Relaxed structures from a DFT study of a stack of amorphous ZrO2 between Pt(111) electrodes

They can include metastable forms and reference structures, such as a clean host or a free molecule. Learned potentials proposed many of the starting structures, and made any amorphous part.

A periodic cell (O90Pt75Zr45), relaxed in r2SCAN:
210
Lattice="10.0476 0 0 0.3865 10.0402 0 0.5247 0.1948 28.5587" pbc="T T T"
Pt 5.524 2.545 0.049
Pt 8.253 3.209 0.047
Pt 0.848 3.839 0.022
Pt 6.271 5.241 0.032
Pt 4.38 7.192 0.032
Pt 3.58 4.539 0.074
Pt 9.007 5.832 0.137
Pt 5.169 9.904 0.115
Pt 7.047 7.9 0.227
Pt 1.702 0.71 2.229
Pt 1.311 8.098 2.194
Pt 9.043 0.046 2.275
Pt 4.339 1.448 2.305
Pt 7.093 2.098 2.331
Pt 9.781 2.726 2.348
Pt 2.424 3.419 2.336
Pt 5.159 4.119 2.339
Pt 3.199 6.097 2.322
Pt 7.843 4.765 2.397
Pt 0.548 5.427 2.389
Pt 5.915 6.775 2.418
Pt 8.663 7.429 2.413
Pt 4.012 8.778 2.351
Pt 6.732 9.51 2.378
Pt 1.281 2.281 4.549
Pt 2.816 7.665 4.547
Pt 3.204 0.287 4.587
Pt 5.929 0.991 4.575
Pt 8.63 1.617 4.587
Pt 3.983 2.991 4.569
Pt 6.705 3.651 4.614
Pt 9.419 4.328 4.615
Pt 2.068 4.992 4.647
Pt 4.768 5.672 4.606
Pt 5.568 8.349 4.605
Pt 8.286 9.021 4.623
Pt 0.913 9.647 4.584
Pt 7.519 6.336 4.676
Pt 10.201 7.017 4.674
Pt 10.183 1.182 6.849
Pt 2.813 1.835 6.807
Pt 5.535 2.539 6.821
Pt 0.927 3.855 6.846
Pt 4.377 7.259 6.804
Pt 5.166 9.928 6.801
Pt 7.5 0.553 6.902
Pt 8.256 3.201 6.851
Pt 3.622 4.556 6.881
Pt 6.324 5.204 6.856
Pt 1.686 6.569 6.92
Pt 7.099 7.91 6.866
Pt 2.386 9.218 6.905
Pt 9.055 5.858 6.977
Pt 9.735 8.551 7.017
Pt 4.377 1.433 9.127
Pt 9.772 2.761 9.117
Pt 3.279 6.175 9.138
Pt 5.92 6.777 9.086
Pt 3.996 8.862 9.09
Pt 6.661 9.47 9.147
Pt 7.036 2.091 9.235
Pt 2.486 3.374 9.157
Pt 5.167 4.065 9.181
Pt 7.815 4.685 9.198
Pt 0.536 5.377 9.19
Pt 1.242 8.154 9.245
Pt 8.991 0.144 9.256
Pt 1.683 0.804 9.279
Pt 8.524 7.375 9.314
O 0.979 5.115 11.175
O 3.576 6.551 11.236
O 9.264 0.422 11.319
O 0.914 7.933 11.257
O 8.144 6.95 11.397
Zr 2.913 4.56 11.694
Zr 5.765 6.442 11.727
O 3.739 10.107 11.866
Zr 9.15 4.975 11.984
Zr 1.183 1.452 12.082
Zr 2.777 8.327 12.068
Zr 7.815 1.744 12.231
O 9.784 2.851 12.195
Zr 9.194 8.622 12.244
O 7.301 9.742 12.195
O 7.494 3.815 12.333
O 4.917 4.675 12.278
O 2.711 2.725 12.569
O 5.043 7.995 12.887
Zr 5.026 0.187 13.043
O 1.374 9.726 12.992
O 5.846 2.012 13.076
O 9.745 5.944 13.522
O 6.666 6.045 13.475
O 2.386 5.044 13.609
Zr 6.112 4.01 13.927
O 2.422 7.701 13.92
O 8.326 1.228 14.054
O 9.282 8.514 14.18
O 1.148 1.713 14.408
O 3.536 0.271 14.599
Zr 2.467 3.261 14.658
Zr 1.173 6.268 14.884
Zr 5.691 7.339 14.857
O 6.309 9.461 14.925
O 4.482 3.329 15.048
Zr 1.963 9.63 15.034
O 7.839 3.857 15.172
O 0.653 4.04 15.343
Zr 9.335 2.368 15.447
O 5.63 5.434 15.696
O 7.421 7.326 15.833
Zr 8.317 9.323 15.764
O 9.915 0.301 16.008
O 1.418 7.94 16.141
O 2.568 5.511 16.307
O 4.365 7.933 16.28
Zr 4.923 10.038 16.5
Zr 7.63 5.426 16.612
O 9.626 5.821 16.827
O 7.728 1.154 16.855
O 2.629 3.045 16.854
Zr 4.543 4.127 17.048
O 2.592 0.147 17.092
O 4.856 1.744 17.444
O 9.817 2.632 17.43
Zr 1.016 4.373 17.507
O 8.987 8.669 17.542
O 6.505 3.891 17.571
Zr 2.749 7.397 17.626
O 6.177 9.199 17.898
Zr 9.654 0.436 18.103
O 4.366 5.894 18.278
O 1.466 6.179 18.508
O 7.569 6.386 18.48
Zr 2.819 1.826 18.619
Zr 6.707 1.965 18.578
Zr 9.691 7.176 18.792
O 1.101 8.678 18.786
Zr 5.68 7.655 19.047
O 4.315 3.311 19.187
O 1.741 3.531 19.21
O 1.108 0.995 19.311
O 3.727 8.17 19.29
O 8.226 0.64 19.501
O 9.651 5.17 19.732
O 7.49 3.224 19.944
O 3.371 0.752 20.317
O 5.884 1.162 20.262
Zr 4.204 4.982 20.281
Zr 7.7 5.071 20.275
O 5.919 5.974 20.317
O 8.671 7.956 20.538
Zr 2.142 9.344 20.518
O 6.052 8.542 20.905
O 2.462 5.477 21.013
Zr 0.956 4.121 21.051
Zr 7.616 9.836 21.099
O 1.072 7.639 21.29
Zr 4.45 1.762 21.691
O 2.276 2.74 21.778
O 0.672 0.264 21.924
O 4.949 3.739 21.875
O 3.357 8.694 22.143
O 8.167 5.576 22.18
O 4.443 6.409 22.186
O 9.764 3.064 22.334
Zr 9.422 7.306 22.443
O 6.002 0.632 22.682
O 10.626 5.487 22.705
Zr 2.395 6.743 22.709
Zr 5.168 8.291 22.771
O 8.197 8.931 23.027
Zr 1.156 1.655 23.126
O 3.38 1.348 23.509
Zr 5.125 5.016 23.54
Zr 9.039 4.333 23.79
O 2.999 4.958 23.815
O 1.007 7.866 23.868
O 6.908 4.027 24.025
O 6.024 6.81 24.09
O 8.96 1.267 24.205
O 3.598 7.537 24.53
Zr 7.136 0.215 24.61
O 9.039 6.249 24.553
O 5.444 9.357 24.605
O 0.907 3.327 24.841
O 1.428 0.534 25.131
Zr 3.791 0.909 25.382
O 5.764 1.737 25.361
O 4.742 4.555 25.547
Zr 1.904 8.399 25.531
Zr 2.582 4.425 25.679
O 8.609 3.576 25.844
Zr 5.335 7.635 25.826
O 7.325 8.486 25.846
Zr 9.803 1.813 25.956
Zr 6.547 3.578 26.008
Zr 8.597 7.005 26.268
O 3.163 2.532 26.42
O 2.109 6.317 26.386
O 8.075 0.839 26.489
O 6.831 5.826 26.532
O 10.135 8.391 26.503
O 3.701 9.178 26.474
Pt 7.954 0.728 28.52
Pt 0.645 1.388 28.549
Pt 3.343 2.11 28.464
Pt 2.174 6.636 28.462
Pt 10.326 8.725 28.542
Pt 3.05 9.41 28.471
